Relaxed structures from a DFT study of WCl5 adsorbed on bare TiN(100)

They can include metastable forms and reference structures, such as a clean host or a free molecule. Learned potentials proposed many of the starting structures, and made any amorphous part.

A slab (Cl5N52Ti52W, net moment 0.7 μB), relaxed in rev-vdW-DF2 with the first 52 atoms held:
110
Lattice="10.7851 0 0 0 10.7851 0 0 0 27.0378" pbc="T T F"
N 0 0 5.007
Ti 2.074 0.415 5.007
N 4.148 0.829 5.007
Ti 6.222 1.245 5.007
N 8.297 1.659 5.007
Ti 10.37 2.074 5.007
N 1.659 2.489 5.007
Ti 3.733 2.904 5.007
N 5.807 3.319 5.007
Ti 7.881 3.733 5.007
N 9.955 4.148 5.007
Ti 1.245 4.563 5.007
N 3.319 4.978 5.007
Ti 5.393 5.393 5.007
N 7.466 5.807 5.007
Ti 9.54 6.222 5.007
N 0.829 6.637 5.007
Ti 2.904 7.052 5.007
N 4.978 7.466 5.007
Ti 7.052 7.881 5.007
N 9.126 8.297 5.007
Ti 0.415 8.711 5.007
N 2.489 9.126 5.007
Ti 4.563 9.54 5.007
N 6.637 9.955 5.007
Ti 8.711 10.37 5.007
Ti 0 0 7.122
N 2.074 0.415 7.122
Ti 4.148 0.829 7.122
N 6.222 1.245 7.122
Ti 8.297 1.659 7.122
N 10.37 2.074 7.122
Ti 1.659 2.489 7.122
N 3.733 2.904 7.122
Ti 5.807 3.319 7.122
N 7.881 3.733 7.122
Ti 9.955 4.148 7.122
N 1.245 4.563 7.122
Ti 3.319 4.978 7.122
N 5.393 5.393 7.122
Ti 7.466 5.807 7.122
N 9.54 6.222 7.122
Ti 0.829 6.637 7.122
N 2.904 7.052 7.122
Ti 4.978 7.466 7.122
N 7.052 7.881 7.122
Ti 9.126 8.297 7.122
N 0.415 8.711 7.122
Ti 2.489 9.126 7.122
N 4.563 9.54 7.122
Ti 6.637 9.955 7.122
N 8.711 10.37 7.122
N 0 0 9.245
Ti 2.069 0.42 9.227
Ti 6.221 1.262 9.222
N 8.294 1.663 9.249
Ti 10.365 2.069 9.227
N 1.663 2.491 9.249
Ti 3.751 2.937 9.23
Ti 7.848 3.751 9.23
Ti 1.262 4.564 9.222
Ti 9.523 6.221 9.222
Ti 2.936 7.034 9.23
Ti 7.034 7.848 9.23
N 9.122 8.294 9.249
Ti 0.42 8.716 9.227
N 2.491 9.122 9.249
Ti 4.564 9.523 9.222
Ti 8.716 10.365 9.227
N 4.147 0.833 9.251
N 5.804 3.326 9.279
N 9.952 4.147 9.251
N 3.326 4.981 9.279
N 7.459 5.804 9.279
N 0.833 6.638 9.251
N 4.981 7.459 9.279
N 6.638 9.952 9.251
Ti 5.392 5.392 9.419
Ti 0 0 11.243
Ti 4.139 0.823 11.233
Ti 8.309 1.651 11.238
Ti 1.651 2.476 11.238
Ti 9.962 4.139 11.234
Ti 0.823 6.646 11.233
Ti 9.134 8.309 11.238
Ti 2.476 9.134 11.238
Ti 6.646 9.962 11.234
N 6.228 1.214 11.327
N 3.717 2.882 11.338
N 7.903 3.718 11.339
N 1.214 4.557 11.327
N 9.571 6.228 11.327
N 2.882 7.067 11.339
N 7.067 7.903 11.339
N 4.557 9.571 11.327
N 2.072 0.415 11.387
N 10.37 2.072 11.387
Ti 5.815 3.275 11.417
Ti 3.275 4.97 11.417
N 5.392 5.393 11.442
Ti 7.51 5.815 11.417
Ti 4.97 7.51 11.417
N 0.415 8.713 11.387
N 8.713 10.37 11.387
W 5.391 5.392 13.574
Cl 5.862 3.025 13.827
Cl 3.025 4.922 13.827
Cl 7.758 5.862 13.827
Cl 4.922 7.759 13.827
Cl 5.392 5.392 15.947

A slab (Cl5N52Ti52W, net moment 0.9 μB), relaxed in vdW-DF2 with the first 52 atoms held:
110
Lattice="11.0371 0 0 0 11.0371 0 0 0 27.6696" pbc="T T F"
N 0 0 5.124
Ti 2.122 0.424 5.124
N 4.245 0.849 5.124
Ti 6.367 1.274 5.124
N 8.491 1.698 5.124
Ti 10.613 2.122 5.124
N 1.698 2.547 5.124
Ti 3.821 2.972 5.124
N 5.943 3.396 5.124
Ti 8.065 3.821 5.124
N 10.188 4.245 5.124
Ti 1.274 4.67 5.124
N 3.396 5.094 5.124
Ti 5.519 5.519 5.124
N 7.641 5.943 5.124
Ti 9.763 6.367 5.124
N 0.849 6.792 5.124
Ti 2.972 7.217 5.124
N 5.094 7.641 5.124
Ti 7.217 8.065 5.124
N 9.339 8.491 5.124
Ti 0.424 8.915 5.124
N 2.547 9.339 5.124
Ti 4.67 9.763 5.124
N 6.792 10.188 5.124
Ti 8.915 10.613 5.124
Ti 0 0 7.288
N 2.122 0.424 7.288
Ti 4.245 0.849 7.288
N 6.367 1.274 7.288
Ti 8.491 1.698 7.288
N 10.613 2.122 7.288
Ti 1.698 2.547 7.288
N 3.821 2.972 7.288
Ti 5.943 3.396 7.288
N 8.065 3.821 7.288
Ti 10.188 4.245 7.288
N 1.274 4.67 7.288
Ti 3.396 5.094 7.288
N 5.519 5.519 7.288
Ti 7.641 5.943 7.288
N 9.763 6.367 7.288
Ti 0.849 6.792 7.288
N 2.972 7.217 7.288
Ti 5.094 7.641 7.288
N 7.217 8.065 7.288
Ti 9.339 8.491 7.288
N 0.424 8.915 7.288
Ti 2.547 9.339 7.288
N 4.67 9.763 7.288
Ti 6.792 10.188 7.288
N 8.915 10.613 7.288
Ti 2.115 0.432 9.437
Ti 6.366 1.299 9.441
Ti 10.605 2.115 9.437
Ti 1.299 4.671 9.441
Ti 9.738 6.366 9.441
Ti 0.432 8.922 9.437
Ti 4.671 9.738 9.441
Ti 8.922 10.605 9.437
N 0 0 9.467
N 4.244 0.851 9.474
N 8.487 1.704 9.473
N 1.704 2.55 9.473
Ti 3.848 3.019 9.457
N 5.938 3.409 9.511
Ti 8.018 3.847 9.457
N 10.186 4.244 9.475
N 3.409 5.099 9.511
N 7.627 5.938 9.511
N 0.851 6.793 9.474
Ti 3.019 7.189 9.457
N 5.099 7.627 9.511
Ti 7.19 8.018 9.457
N 9.333 8.487 9.473
N 2.55 9.333 9.473
N 6.793 10.186 9.474
Ti 5.518 5.518 9.729
Ti 0 0 11.508
Ti 4.228 0.829 11.495
Ti 8.514 1.693 11.501
Ti 1.693 2.523 11.501
Ti 10.208 4.228 11.495
Ti 0.829 6.809 11.495
Ti 9.344 8.514 11.501
Ti 2.523 9.344 11.501
Ti 6.809 10.208 11.495
N 2.118 0.422 11.637
N 6.376 1.24 11.583
N 10.615 2.118 11.637
N 3.803 2.944 11.598
N 8.093 3.803 11.599
N 1.24 4.661 11.583
N 9.797 6.376 11.584
N 2.944 7.234 11.599
N 7.234 8.093 11.599
N 0.422 8.919 11.637
N 4.661 9.797 11.583
N 8.919 10.615 11.637
Ti 5.952 3.312 11.708
Ti 3.312 5.085 11.708
Ti 7.725 5.952 11.707
Ti 5.085 7.725 11.707
N 5.518 5.519 11.787
W 5.518 5.518 13.963
Cl 6.002 3.077 14.179
Cl 3.077 5.034 14.179
Cl 7.959 6.002 14.179
Cl 5.034 7.959 14.179
Cl 5.518 5.518 16.372
